Relaxed point defects in CHNS (P-1)

Each is one defect in a periodic cell, named by the atoms that it adds and removes. Nearby atoms may have rearranged, and its site needn't be the most stable one. Unless it was free, the lattice is the bulk crystal's, which may come from another functional.

One N vacancy (C24H24N23S24, charge +1), loosely relaxed in r2SCAN+rVV10:
95
Lattice="-4.8544 8.4145 -0.1324 -3.1176 -1.5448 -10.7536 -9.0882 -8.6993 -0.0824" pbc="T T T"
C -12.693 -5.656 -10.652
C -12.188 -3.278 -10.662
C -10.597 2.906 -10.635
C -5.186 -3.145 -10.508
N -12.297 -4.506 -10.051
N -10.178 4.051 -10.033
N -9.341 -6.625 -9.858
S -12.887 -7.083 -9.83
S -11.798 -1.923 -9.847
S -10.828 1.49 -9.817
S -4.735 -1.812 -9.668
N -7.714 -0.073 -9.657
N -7.182 2.169 -9.652
H -14.656 -0.217 -9.635
H -8.966 -5.768 -9.429
H -7.804 -0.981 -9.182
H -6.831 3.007 -9.164
C -9.414 -7.719 -9.051
H -12.102 -4.533 -9.036
H -9.963 4.015 -9.021
C -7.264 0.996 -8.944
S -15.191 -3.498 -8.58
S -8.254 -3.29 -8.564
H -12.344 -6.828 -7.601
S -13.782 0.712 -7.628
H -10.28 1.773 -7.639
S -6.807 0.89 -7.355
C -7.793 -3.354 -6.981
S -11.34 -4.329 -6.887
S -10.635 -0.835 -6.859
S -9.212 4.235 -6.894
C -5.663 5.163 -6.908
H -14.208 -1.558 -6.828
H -7.238 -1.377 -6.766
H -8.281 -5.34 -6.709
S -3.54 -0.731 -6.704
N -12.109 -6.853 -6.596
N -10.02 1.723 -6.639
H -6.157 3.187 -6.587
N -14.281 -2.444 -6.313
N -7.319 -2.284 -6.282
N -7.897 -4.513 -6.243
C -10.115 0.485 -6.052
C -9.452 2.822 -6.077
N -5.774 4.03 -6.144
C -11.583 -5.727 -6.044
C -3.111 0.618 -5.897
C -13.929 -2.418 -4.986
C -6.95 -2.281 -4.958
C -7.527 -4.634 -4.938
N -9.088 2.673 -4.762
C -5.427 3.928 -4.825
N -11.243 -5.844 -4.719
N -9.724 0.463 -4.733
N -2.776 0.643 -4.56
N -6.999 -3.531 -4.372
H -10.865 -5.003 -4.265
H -9.819 -0.44 -4.253
H -8.686 3.495 -4.299
N -4.896 5.061 -4.282
S -13.52 -1.036 -4.194
S -7.757 -6.063 -4.111
S -6.522 -0.954 -4.115
H -2.874 -0.248 -4.059
C -11.379 -6.981 -3.97
C -9.236 1.525 -4.031
S -5.663 2.534 -3.969
S -10.207 -2.761 -3.561
H -6.746 -3.571 -3.373
S -3.275 -2.58 -3.39
H -4.65 5.036 -3.279
S -8.84 1.434 -2.424
H -7.149 -5.8 -2.258
S -1.859 1.661 -2.288
C -9.761 -2.848 -1.967
H -4.927 2.738 -1.867
C -7.656 5.733 -1.94
H -9.235 -0.865 -1.755
H -10.185 -4.853 -1.712
H -8.045 3.718 -1.71
H -2.321 -0.691 -1.566
N -9.343 -1.761 -1.26
N -7.019 -5.994 -1.173
N -9.819 -4.011 -1.245
S -6.204 -3.492 -1.192
N -7.71 4.561 -1.229
N -2.363 -1.602 -1.095
S -5.362 0.145 -1.083
S -4.05 5.234 -1.083
S -12.849 -0.156 -0.984
C -12.28 1.243 -0.986
N -4.727 2.693 -0.851
C -6.499 -4.924 -0.435
C -4.889 1.468 -0.247
C -4.297 3.823 -0.241

One N vacancy (C24H24N23S24, charge -1), loosely relaxed in r2SCAN+rVV10:
95
Lattice="-4.8544 8.4145 -0.1324 -3.1176 -1.5448 -10.7536 -9.0882 -8.6993 -0.0824" pbc="T T T"
C -12.134 -3.36 -10.753
C -12.826 -5.697 -10.714
C -10.687 2.855 -10.694
C -5.339 -3.178 -10.548
H -13.556 -0.567 -10.386
C -14.424 0.115 -10.35
S -11.089 -9.254 -10.151
N -12.287 -4.56 -10.148
N -10.318 4.006 -10.081
S -11.565 -2.032 -9.966
S -13.038 -7.107 -9.921
S -10.881 1.424 -9.89
N -9.368 -6.086 -9.654
S -4.939 -1.839 -9.711
N -7.747 -0.024 -9.68
N -7.238 2.223 -9.664
H -9.178 -5.208 -9.155
H -7.835 -0.929 -9.201
H -6.852 3.059 -9.176
C -9.35 -7.316 -9.094
H -12.089 -4.592 -9.14
H -10.115 3.971 -9.068
C -7.309 1.049 -8.969
S -15.066 -3.695 -8.697
S -8.302 -3.2 -8.475
H -12.443 -6.915 -7.665
H -10.354 1.702 -7.684
S -9.027 -7.625 -7.504
S -6.863 0.92 -7.375
S -11.391 -4.416 -6.96
H -14.187 -1.666 -7.029
S -9.286 4.177 -6.96
C -5.633 5.048 -7.016
C -7.83 -3.348 -6.898
S -10.591 -0.914 -6.93
N -12.212 -6.931 -6.657
H -7.241 -1.389 -6.683
S -3.725 -0.802 -6.708
N -10.087 1.66 -6.686
H -8.357 -5.337 -6.637
H -6.18 3.106 -6.602
N -14.258 -2.525 -6.468
N -7.945 -4.51 -6.18
N -7.318 -2.294 -6.204
N -5.815 3.97 -6.181
C -11.642 -5.819 -6.12
C -10.133 0.414 -6.101
C -9.513 2.76 -6.137
C -3.215 0.544 -5.947
C -13.93 -2.429 -5.139
C -7.552 -4.664 -4.869
C -6.937 -2.314 -4.883
C -5.447 3.917 -4.87
N -11.277 -5.932 -4.803
N -9.744 0.397 -4.782
N -9.122 2.616 -4.832
N -2.823 0.563 -4.626
H -10.877 -5.093 -4.365
S -13.526 -1.033 -4.389
H -8.727 3.442 -4.371
N -4.896 5.062 -4.386
N -6.979 -3.562 -4.315
H -9.817 -0.513 -4.302
S -6.498 -0.967 -4.065
H -2.912 -0.328 -4.125
C -9.247 1.465 -4.096
C -11.401 -7.066 -4.043
S -7.779 -6.074 -4.041
S -5.674 2.542 -3.97
S -10.248 -2.779 -3.651
S -3.252 -2.648 -3.473
H -4.655 5.089 -3.386
H -6.726 -3.615 -3.303
S -8.798 1.381 -2.509
S -1.855 1.573 -2.373
C -9.831 -2.88 -2.036
C -7.711 5.679 -2.001
H -4.922 2.787 -1.892
H -10.264 -4.868 -1.81
H -9.265 -0.907 -1.821
H -8.1 3.664 -1.779
H -6.684 -6.151 -1.559
H -2.388 -0.743 -1.628
N -9.926 -4.027 -1.331
N -9.401 -1.793 -1.328
N -7.779 4.508 -1.292
S -6.274 -3.213 -1.242
N -2.468 -1.648 -1.149
S -5.336 0.182 -1.097
S -4.148 5.324 -1.066
N -4.726 2.744 -0.878
N -6.428 -5.854 -0.623
C -6.334 -4.574 -0.29
C -4.885 1.52 -0.278
C -4.339 3.889 -0.259

One H vacancy (C24H23N24S24, charge -1), loosely relaxed in r2SCAN+rVV10:
95
Lattice="-4.8544 8.4145 -0.1324 -3.1176 -1.5448 -10.7536 -9.0882 -8.6993 -0.0824" pbc="T T T"
C -12.154 -3.273 -10.667
C -10.609 2.915 -10.672
C -12.731 -5.639 -10.641
C -5.188 -3.132 -10.564
N -12.307 -4.495 -10.052
N -10.193 4.064 -10.081
S -11.672 -1.939 -9.866
S -12.963 -7.054 -9.818
S -4.727 -1.789 -9.761
S -10.831 1.502 -9.847
N -9.331 -6.31 -9.717
N -14.635 -0.215 -9.71
N -7.731 -0.08 -9.696
N -7.219 2.167 -9.697
H -9.003 -5.455 -9.26
H -7.819 -0.983 -9.211
H -6.87 3.018 -9.211
H -9.996 4.037 -9.068
C -9.392 -7.501 -8.995
H -12.104 -4.522 -9.041
C -7.296 1 -8.99
S -6.183 5.107 -8.588
S -8.243 -3.267 -8.535
H -12.395 -6.798 -7.624
H -10.296 1.754 -7.631
S -8.915 -7.47 -7.374
S -6.851 0.895 -7.398
H -14.284 -1.627 -6.966
C -5.732 5.085 -7.009
S -11.399 -4.3 -6.883
C -7.811 -3.384 -6.943
S -10.474 -0.872 -6.863
S -9.277 4.246 -6.906
H -8.308 -5.395 -6.707
H -7.258 -1.409 -6.727
S -3.607 -0.713 -6.74
H -6.206 3.11 -6.651
N -12.156 -6.831 -6.618
N -10.042 1.719 -6.63
N -14.345 -2.507 -6.437
N -7.932 -4.543 -6.229
N -7.331 -2.314 -6.247
N -5.826 3.961 -6.22
C -11.61 -5.718 -6.063
C -9.507 2.837 -6.074
C -10.081 0.477 -6.038
C -3.132 0.63 -5.942
C -13.965 -2.459 -5.115
C -7.578 -4.68 -4.911
C -6.981 -2.327 -4.919
C -5.453 3.872 -4.909
N -9.144 2.709 -4.759
N -11.24 -5.851 -4.75
N -9.741 0.482 -4.705
N -2.748 0.626 -4.621
N -4.916 5.01 -4.403
H -10.85 -5.018 -4.294
N -7.041 -3.567 -4.337
S -13.523 -1.109 -4.309
H -8.758 3.544 -4.302
H -9.82 -0.418 -4.217
S -7.802 -6.084 -4.073
S -6.552 -0.976 -4.104
H -2.822 -0.275 -4.136
C -11.345 -7.005 -4.018
C -9.262 1.559 -4.02
S -5.664 2.483 -4.03
S -10.239 -2.743 -3.541
S -3.237 -2.602 -3.446
H -4.659 5.013 -3.405
H -6.802 -3.613 -3.324
S -8.814 1.482 -2.437
S -1.8 1.606 -2.35
C -7.645 5.723 -1.987
C -9.781 -2.826 -1.949
H -4.922 2.71 -1.91
H -7.032 -5.894 -1.848
H -10.165 -4.843 -1.714
H -9.314 -0.834 -1.729
H -2.251 -0.712 -1.65
H -8.085 3.72 -1.736
N -9.357 -1.741 -1.253
N -7.725 4.56 -1.268
N -9.839 -3.995 -1.238
S -6.235 -3.303 -1.19
N -2.348 -1.609 -1.16
S -12.268 -0.001 -1.15
S -5.333 0.105 -1.101
S -4.099 5.24 -1.118
N -4.727 2.674 -0.894
N -6.831 -5.875 -0.843
C -6.44 -4.707 -0.302
C -11.805 1.335 -0.271
C -4.884 1.451 -0.292
C -4.321 3.823 -0.294

One interstitial N atom (C24H24N25S24, charge +1), loosely relaxed in r2SCAN+rVV10:
97
Lattice="-4.8544 8.4145 -0.1324 -3.1176 -1.5448 -10.7536 -9.0882 -8.6993 -0.0824" pbc="T T T"
C -12.137 -3.304 -10.777
C -15.054 -0.331 -10.8
C -10.642 2.966 -10.807
C -12.769 -5.646 -10.735
N -10.195 4.154 -10.259
S -4.426 -1.749 -10.175
N -12.335 -4.508 -10.144
S -11.635 -1.976 -9.972
S -13.047 -7.04 -9.879
S -10.839 1.596 -9.927
N -9.219 -6.468 -9.574
N -7.189 2.228 -9.557
N -14.541 -0.289 -9.544
N -7.694 -0.018 -9.549
H -9.939 4.144 -9.254
H -8.859 -5.595 -9.167
H -12.133 -4.532 -9.129
H -7.794 -0.916 -9.064
H -6.814 3.06 -9.086
H -14.621 -1.182 -9.028
C -9.215 -7.589 -8.786
C -7.238 1.057 -8.845
S -15.059 -3.428 -8.513
S -8.061 -3.326 -8.447
H -12.353 -6.811 -7.822
H -10.236 1.758 -7.743
S -13.557 0.799 -7.351
S -6.748 0.948 -7.268
S -11.311 -4.339 -7.032
S -10.347 -0.888 -7.029
S -3.479 -0.76 -6.991
S -9.216 4.244 -6.997
N -12.11 -6.866 -6.816
C -7.704 -3.413 -6.831
H -13.952 -1.542 -6.77
C -5.555 5.215 -6.832
N -9.998 1.711 -6.743
H -8.238 -5.391 -6.579
H -7.165 -1.438 -6.592
H -6.15 3.27 -6.5
N -14.11 -2.418 -6.259
C -11.605 -5.75 -6.225
C -10.007 0.458 -6.171
C -3.112 0.594 -6.151
C -9.479 2.829 -6.177
N -7.869 -4.558 -6.1
N -7.25 -2.344 -6.119
N -5.733 4.099 -6.062
N -11.34 -5.883 -4.889
C -13.704 -2.408 -4.945
C -7.554 -4.698 -4.774
C -6.906 -2.362 -4.788
N -9.689 0.462 -4.832
N -2.853 0.595 -4.801
N -9.162 2.7 -4.85
C -5.399 3.996 -4.736
H -10.96 -5.063 -4.404
H -9.74 -0.447 -4.357
H -8.805 3.538 -4.377
S -13.072 -1.068 -4.256
H -2.999 -0.296 -4.317
C -11.544 -7.022 -4.158
N -6.979 -3.606 -4.206
N -4.797 5.098 -4.203
C -9.281 1.548 -4.117
S -7.871 -6.094 -3.946
S -6.469 -1.027 -3.948
S -5.727 2.623 -3.878
S -10.163 -2.792 -3.667
S -3.334 -2.657 -3.615
H -6.759 -3.666 -3.199
H -4.537 5.069 -3.202
S -8.92 1.477 -2.502
S -2.206 1.643 -2.447
C -7.692 5.677 -2.184
C -9.741 -2.867 -2.07
H -9.162 -0.898 -1.871
H -2.322 -0.731 -1.914
H -10.222 -4.852 -1.801
H -4.913 2.773 -1.769
H -8.106 3.686 -1.833
H -7.217 -6.06 -1.642
N -9.287 -1.787 -1.374
N -2.33 -1.63 -1.404
N -7.755 4.557 -1.404
N -9.851 -4.021 -1.332
S -8.996 -8.374 -1.134
S -6.208 -3.51 -1.039
S -5.34 0.177 -0.953
S -4.027 5.294 -0.972
N -4.71 2.735 -0.755
N -6.93 -6.06 -0.649
N -12.443 0.071 -0.431
C -6.419 -4.885 -0.153
C -4.284 3.874 -0.154
C -1.989 -1.611 -0.104
C -4.869 1.514 -0.142

One interstitial N atom (C24H24N25S24, charge +3), loosely relaxed in r2SCAN+rVV10:
97
Lattice="-4.8544 8.4145 -0.1324 -3.1176 -1.5448 -10.7536 -9.0882 -8.6993 -0.0824" pbc="T T T"
C -12.726 -5.723 -10.612
C -12.213 -3.348 -10.614
C -10.568 2.853 -10.6
C -5.115 -3.216 -10.476
N -12.37 -4.57 -10
N -10.126 3.998 -9.992
N -7.838 -0.237 -9.878
N -7.224 1.971 -9.884
S -12.961 -7.151 -9.792
S -11.813 -2.012 -9.76
N -14.529 -0.132 -9.768
S -10.826 1.445 -9.788
N -9.328 -6.283 -9.687
S -4.663 -1.825 -9.696
H -8.003 -1.131 -9.393
H -6.815 2.761 -9.401
H -14.451 -1.024 -9.292
H -9.05 -5.402 -9.231
C -7.381 0.82 -9.167
H -12.168 -4.599 -8.991
H -9.943 3.949 -8.975
C -9.348 -7.424 -8.944
S -8.426 -3.296 -8.609
S -7.007 5.921 -8.066
H -12.621 -6.797 -7.64
H -10.328 1.657 -7.55
S -7.007 0.785 -7.545
S -8.974 -7.477 -7.323
C -7.861 -3.352 -7.061
N -2.632 -1.189 -7.107
H -7.171 -1.386 -7.018
S -11.402 -4.383 -6.891
S -4.133 -0.647 -6.869
S -10.601 -0.953 -6.776
S -9.296 4.126 -6.846
C -5.857 5.51 -6.739
N -12.357 -6.851 -6.616
H -8.413 -5.295 -6.634
H -14.148 -1.308 -6.644
H -6.616 3.613 -6.592
N -7.213 -2.283 -6.49
N -10.084 1.618 -6.546
N -7.984 -4.439 -6.244
N -14.205 -2.263 -6.241
N -5.937 4.285 -6.215
C -11.676 -5.76 -6.062
C -9.536 2.715 -5.985
C -10.153 0.378 -5.945
C -3.427 0.709 -5.885
C -6.682 -2.293 -5.249
C -7.568 -4.514 -4.942
C -13.714 -2.404 -4.931
C -5.416 3.987 -4.945
N -11.274 -5.966 -4.77
S -5.791 -0.979 -4.686
N -2.969 0.544 -4.65
N -9.167 2.599 -4.681
N -9.779 0.378 -4.621
N -6.908 -3.391 -4.486
N -4.709 4.997 -4.381
H -10.791 -5.175 -4.317
H -3.057 -0.374 -4.163
S -5.764 2.551 -4.232
H -8.76 3.423 -4.231
S -13.194 -1.145 -4.068
H -9.853 -0.526 -4.136
C -11.411 -7.117 -4.037
S -7.812 -5.867 -4.037
C -9.256 1.44 -3.943
H -6.569 -3.408 -3.51
S -10.122 -2.837 -3.531
S -7.948 5.762 -3.52
H -4.417 4.871 -3.386
S -8.725 1.353 -2.382
S -1.782 1.415 -2.424
H -4.989 2.587 -2.092
H -6.997 -5.848 -1.873
C -9.712 -2.918 -1.93
C -7.552 5.669 -1.911
H -10.091 -4.929 -1.701
H -9.24 -0.922 -1.696
H -8.014 3.674 -1.68
H -2.175 -0.77 -1.554
S -5.459 -0.006 -1.311
N -9.781 -4.088 -1.21
N -9.317 -1.828 -1.213
N -7.664 4.512 -1.199
S -4.027 5.093 -1.242
S -6.169 -3.299 -1.149
N -2.276 -1.665 -1.061
S -12.21 -0.047 -1.062
N -4.782 2.537 -1.085
N -6.795 -5.865 -0.865
C -4.98 1.316 -0.482
C -4.322 3.658 -0.476
C -6.4 -4.692 -0.297
C -11.747 1.35 -0.346

One interstitial N atom (C24H24N25S24, charge -1), loosely relaxed in r2SCAN+rVV10:
97
Lattice="-4.8544 8.4145 -0.1324 -3.1176 -1.5448 -10.7536 -9.0882 -8.6993 -0.0824" pbc="T T T"
C -12.663 -5.643 -10.477
C -12.141 -3.266 -10.493
C -10.515 2.927 -10.503
C -5.132 -3.117 -10.395
N -7.822 -0.317 -10.028
N -7.041 1.886 -9.972
N -9.288 -6.366 -9.85
N -12.223 -4.492 -9.89
N -14.781 -0.147 -9.871
N -10.081 4.069 -9.92
S -12.88 -7.049 -9.65
S -11.766 -1.905 -9.664
S -10.745 1.516 -9.671
S -4.756 -1.766 -9.565
H -7.937 -1.224 -9.569
H -8.915 -5.507 -9.405
H -14.949 -1 -9.335
C -7.265 0.731 -9.324
H -6.752 3.485 -9.244
C -9.415 -7.488 -9.087
H -12.024 -4.524 -8.876
H -9.897 4.05 -8.908
N -7.102 4.389 -8.864
S -8.353 -3.433 -8.738
S -15.056 -3.164 -8.667
H -7.638 4.208 -8.012
S -6.86 0.536 -7.711
S -8.953 -7.565 -7.496
H -12.346 -6.808 -7.455
H -10.152 1.766 -7.495
C -7.894 -3.464 -7.142
C -14.597 -3.437 -7.014
H -7.302 -1.469 -7.042
H -8.36 -5.452 -6.824
H -13.886 -1.476 -6.823
S -11.322 -4.33 -6.716
S -10.486 -0.849 -6.732
S -3.424 -0.734 -6.619
S -9.431 4.315 -6.621
N -12.103 -6.847 -6.451
N -7.419 -2.37 -6.502
N -9.926 1.713 -6.486
N -7.997 -4.594 -6.379
N -14.017 -2.386 -6.367
N -5.822 4.132 -6.349
C -11.597 -5.728 -5.878
C -10.028 0.477 -5.897
C -9.507 2.845 -5.867
C -3.065 0.615 -5.774
C -7.077 -2.323 -5.174
C -7.674 -4.675 -5.053
C -13.782 -2.432 -5.014
C -5.495 3.979 -5.045
N -9.72 0.468 -4.558
N -9.172 2.703 -4.551
N -11.293 -5.843 -4.548
N -7.196 -3.528 -4.515
S -6.578 -0.977 -4.399
N -2.755 0.623 -4.435
N -4.901 5.034 -4.388
S -7.876 -6.076 -4.194
S -5.797 2.556 -4.228
H -10.917 -5.009 -4.084
S -13.341 -1.122 -4.132
H -9.797 -0.442 -4.086
H -8.783 3.529 -4.082
H -2.821 -0.282 -3.952
C -11.382 -7 -3.819
C -9.253 1.532 -3.844
H -6.944 -3.534 -3.516
S -10.166 -2.734 -3.378
H -4.694 4.933 -3.37
S -3.196 -2.6 -3.273
S -8.799 1.426 -2.261
S -1.819 1.608 -2.157
H -5.151 2.635 -2.143
H -7.169 -5.883 -1.992
C -9.73 -2.827 -1.788
C -7.592 5.736 -1.817
H -9.221 -0.838 -1.572
H -7.991 3.727 -1.562
H -10.201 -4.816 -1.527
H -2.256 -0.69 -1.47
S -5.562 -0.006 -1.469
S -6.216 -3.362 -1.295
S -4.047 5.02 -1.332
S -12.459 -0.041 -1.192
N -9.805 -3.988 -1.067
N -9.301 -1.74 -1.083
N -4.912 2.53 -1.138
N -7.659 4.574 -1.092
N -6.953 -5.892 -0.983
N -2.31 -1.594 -0.986
C -5.05 1.292 -0.591
C -11.97 1.329 -0.456
C -4.305 3.581 -0.493
C -6.464 -4.748 -0.436

One interstitial N atom (C24H24N25S24, charge +2, atomic moments summing to 0.7 μB), loosely relaxed in r2SCAN+rVV10:
97
Lattice="-4.8544 8.4145 -0.1324 -3.1176 -1.5448 -10.7536 -9.0882 -8.6993 -0.0824" pbc="T T T"
C -15.039 -0.239 -10.862
C -12.73 -5.679 -10.794
C -12.156 -3.322 -10.803
C -10.653 2.923 -10.832
N -10.199 4.098 -10.26
N -12.324 -4.542 -10.185
S -4.437 -1.824 -10.093
S -12.975 -7.101 -9.96
S -11.696 -1.99 -9.982
S -10.872 1.547 -9.97
N -14.653 -0.247 -9.575
N -9.235 -6.432 -9.55
N -7.706 -0.026 -9.512
N -7.165 2.214 -9.528
H -9.943 4.072 -9.252
H -12.113 -4.574 -9.173
H -8.872 -5.571 -9.11
H -14.752 -1.15 -9.073
H -6.796 3.045 -9.055
H -7.812 -0.925 -9.027
C -9.282 -7.568 -8.786
C -7.235 1.044 -8.81
S -15.031 -3.421 -8.493
S -8.076 -3.327 -8.415
H -12.342 -6.84 -7.818
H -10.294 1.744 -7.768
S -13.625 0.769 -7.359
S -6.752 0.94 -7.231
S -11.301 -4.362 -7.051
S -9.205 4.218 -7.061
S -10.544 -0.876 -6.983
S -3.465 -0.784 -6.957
N -12.112 -6.882 -6.81
C -7.705 -3.403 -6.803
N -10.03 1.703 -6.773
C -5.542 5.229 -6.808
H -13.975 -1.517 -6.728
H -7.162 -1.426 -6.58
H -8.229 -5.38 -6.533
H -6.124 3.278 -6.486
C -11.594 -5.762 -6.232
N -14.115 -2.399 -6.219
C -10.087 0.468 -6.17
C -9.472 2.814 -6.226
N -7.853 -4.549 -6.064
N -7.253 -2.328 -6.098
C -3.102 0.582 -6.137
N -5.716 4.11 -6.042
N -11.312 -5.889 -4.893
C -13.752 -2.393 -4.899
N -9.129 2.694 -4.904
C -6.896 -2.337 -4.771
N -9.714 0.469 -4.848
N -2.829 0.592 -4.786
C -7.526 -4.678 -4.741
C -5.388 3.996 -4.714
H -10.937 -5.059 -4.418
H -9.786 -0.431 -4.36
H -8.758 3.534 -4.445
H -2.97 -0.297 -4.296
C -11.501 -7.026 -4.162
N -6.963 -3.58 -4.179
S -13.18 -1.02 -4.18
C -9.263 1.554 -4.157
N -4.813 5.114 -4.167
S -7.818 -6.085 -3.911
S -6.45 -1 -3.942
S -5.684 2.613 -3.869
S -10.184 -2.788 -3.701
S -3.332 -2.637 -3.617
H -6.722 -3.629 -3.179
H -4.547 5.072 -3.167
S -8.886 1.488 -2.546
S -2.15 1.641 -2.438
C -7.7 5.671 -2.186
C -9.743 -2.873 -2.11
H -10.202 -4.866 -1.858
H -9.181 -0.902 -1.891
H -2.382 -0.725 -1.869
H -8.093 3.666 -1.88
H -7.089 -5.976 -1.702
H -4.906 2.763 -1.735
N -9.824 -4.039 -1.386
N -9.299 -1.796 -1.402
N -2.361 -1.635 -1.379
N -7.75 4.533 -1.431
S -13.822 -0.066 -1.278
S -6.149 -3.436 -1.002
S -3.988 5.271 -0.955
S -5.357 0.177 -0.922
N -6.841 -5.991 -0.694
N -4.706 2.727 -0.722
N -12.421 0.191 -0.63
C -6.369 -4.815 -0.14
C -2.012 -1.652 -0.081
C -4.876 1.507 -0.106
C -4.265 3.858 -0.122

One interstitial S atom (C24H24N24S25, charge -2), loosely relaxed in r2SCAN+rVV10:
97
Lattice="-4.8544 8.4145 -0.1324 -3.1176 -1.5448 -10.7536 -9.0882 -8.6993 -0.0824" pbc="T T T"
C -12.181 -3.298 -10.856
C -7.945 -0.121 -10.823
C -7.367 2.232 -10.841
C -10.564 2.992 -10.753
C -5.179 -3.045 -10.698
N -12.311 -4.548 -10.304
S -13.013 -7.112 -10.225
N -10.209 4.163 -10.178
S -11.704 -1.994 -9.996
S -4.755 -1.711 -9.878
S -10.779 1.587 -9.904
N -9.17 -6.085 -9.706
N -14.531 0.08 -9.641
N -7.832 -0.076 -9.47
N -7.298 2.178 -9.492
H -8.848 -5.202 -9.28
H -12.093 -4.628 -9.285
H -10.039 4.178 -9.162
H -7.977 -0.969 -8.975
H -6.916 3.007 -8.992
C -9.191 -7.21 -8.922
H -14.962 -0.611 -8.937
C -7.507 1.041 -8.739
S -14.871 -3.986 -8.431
S -8.182 -3.132 -8.433
H -12.289 -6.993 -8.041
H -10.438 1.961 -7.665
S -8.647 -7.243 -7.364
S -2.278 -0.983 -7.354
S -11.293 -4.489 -7.263
N -11.988 -7.056 -7.064
S -7.249 1.007 -7.125
S -10.66 -0.68 -6.924
S -9.336 4.433 -6.904
C -7.875 -3.237 -6.807
H -14.521 -1.969 -6.656
N -10.215 1.92 -6.657
C -5.4 4.706 -6.742
H -8.294 -5.261 -6.646
C -11.523 -5.96 -6.481
H -7.487 -1.23 -6.519
S -4.816 -0.151 -6.352
C -3.075 0.319 -6.383
H -5.795 2.711 -6.379
N -14.141 -2.842 -6.185
N -7.974 -4.413 -6.124
N -7.533 -2.155 -6.063
C -10.241 0.666 -6.093
C -9.608 3.014 -6.108
N -5.459 3.587 -5.958
N -11.207 -6.059 -5.149
N -2.552 0.393 -5.008
C -13.804 -2.75 -4.865
C -7.624 -4.577 -4.81
N -9.865 0.64 -4.77
N -9.216 2.845 -4.799
H -10.869 -5.222 -4.686
C -7.189 -2.195 -4.732
C -5.2 3.577 -4.613
H -2.68 -0.472 -4.483
C -11.292 -7.22 -4.416
H -9.934 -0.275 -4.303
H -8.788 3.663 -4.338
N -7.117 -3.468 -4.218
S -13.524 -1.33 -4.092
C -9.356 1.695 -4.077
N -4.673 4.739 -4.127
S -7.835 -6.008 -4.005
S -10.34 -2.583 -3.757
S -6.898 -0.872 -3.833
S -5.529 2.262 -3.682
S -7.995 5.751 -3.708
H -6.843 -3.533 -3.218
H -4.455 4.773 -3.116
S -10.949 -7.184 -2.767
S -8.906 1.584 -2.487
C -9.828 -2.744 -2.194
H -10.202 -4.768 -2.051
C -7.561 5.739 -2.106
H -9.327 -0.77 -1.873
H -6.934 -5.781 -1.803
H -2.208 -0.678 -1.829
H -7.961 3.736 -1.815
H -4.7 2.614 -1.737
N -9.843 -3.951 -1.547
N -9.394 -1.697 -1.439
N -7.634 4.594 -1.356
N -2.294 -1.568 -1.306
S -6.128 -3.182 -1.216
S -12.288 0.143 -0.917
S -5.262 0.071 -0.892
S -3.993 5.189 -0.935
N -6.717 -5.735 -0.799
N -4.568 2.611 -0.707
C -6.313 -4.545 -0.29
C -9.626 -4.114 -0.2
C -11.747 1.516 -0.208

One interstitial S atom (C24H24N24S25, charge -1, atomic moments summing to 0.6 μB), loosely relaxed in r2SCAN+rVV10:
97
Lattice="-4.8544 8.4145 -0.1324 -3.1176 -1.5448 -10.7536 -9.0882 -8.6993 -0.0824" pbc="T T T"
C -12.148 -3.326 -10.873
C -5.177 -3.104 -10.753
C -7.949 -0.062 -10.775
C -7.343 2.294 -10.795
C -10.617 2.953 -10.8
N -12.303 -4.553 -10.277
N -10.217 4.114 -10.228
S -12.963 -7.12 -10.118
S -11.649 -2.005 -10.053
S -4.64 -1.778 -9.979
S -10.831 1.551 -9.948
N -14.471 -0.131 -9.743
N -9.262 -6.27 -9.647
N -7.19 2.22 -9.452
N -7.763 -0.034 -9.429
H -12.076 -4.602 -9.265
H -8.963 -5.404 -9.182
H -14.55 -1.008 -9.226
H -10.005 4.112 -9.22
H -6.835 3.06 -8.975
C -9.242 -7.432 -8.92
H -7.904 -0.927 -8.942
C -7.373 1.073 -8.7
S -14.824 -3.665 -8.456
S -8.132 -3.213 -8.423
H -12.409 -6.828 -7.954
H -10.35 1.86 -7.742
S -13.629 0.915 -7.471
S -11.228 -4.424 -7.18
S -2.456 -0.854 -7.074
S -7.032 0.99 -7.072
S -10.568 -0.78 -7.001
S -9.275 4.328 -6.981
N -12.202 -6.881 -6.946
S -4.735 -0.347 -6.897
C -14.457 -3.698 -6.846
C -7.794 -3.314 -6.809
H -13.867 -1.742 -6.698
N -10.124 1.815 -6.733
H -8.267 -5.315 -6.6
H -7.385 -1.309 -6.519
C -11.605 -5.835 -6.371
H -6.02 3.076 -6.409
C -3.282 0.524 -6.279
N -13.948 -2.621 -6.185
C -10.157 0.564 -6.163
C -9.547 2.914 -6.17
N -7.903 -4.484 -6.108
N -7.411 -2.235 -6.07
N -5.598 3.908 -5.975
N -11.31 -5.971 -5.038
N -3.082 0.6 -4.857
N -9.191 2.761 -4.854
C -7.566 -4.638 -4.788
C -13.755 -2.537 -4.827
N -9.795 0.542 -4.837
C -7.048 -2.27 -4.745
H -10.872 -5.177 -4.572
C -5.338 3.835 -4.629
H -9.87 -0.368 -4.367
H -3.218 -0.28 -4.356
H -8.795 3.589 -4.384
C -11.562 -7.097 -4.291
N -7.029 -3.534 -4.206
C -9.319 1.607 -4.131
N -4.785 4.957 -4.092
S -7.812 -6.061 -3.984
S -13.451 -1.135 -4.049
S -6.684 -0.941 -3.869
S -10.267 -2.711 -3.761
S -5.714 2.49 -3.755
S -3.284 -2.655 -3.599
H -6.773 -3.591 -3.203
H -4.585 4.958 -3.075
S -2.036 1.553 -2.596
S -8.895 1.502 -2.537
C -9.788 -2.832 -2.182
C -7.677 5.717 -2.139
H -10.206 -4.841 -1.971
H -9.261 -0.856 -1.926
H -8.057 3.709 -1.854
H -6.963 -5.825 -1.831
H -2.322 -0.702 -1.846
H -4.772 2.703 -1.671
N -9.835 -4.014 -1.492
N -9.338 -1.768 -1.462
N -7.722 4.565 -1.398
N -2.385 -1.6 -1.339
S -6.174 -3.256 -1.093
S -12.197 0.022 -1.083
S -5.311 0.15 -0.855
S -3.994 5.254 -0.893
N -6.738 -5.831 -0.825
N -4.599 2.682 -0.658
C -11.704 1.374 -0.316
C -6.361 -4.663 -0.244
C -9.608 -4.14 -0.143
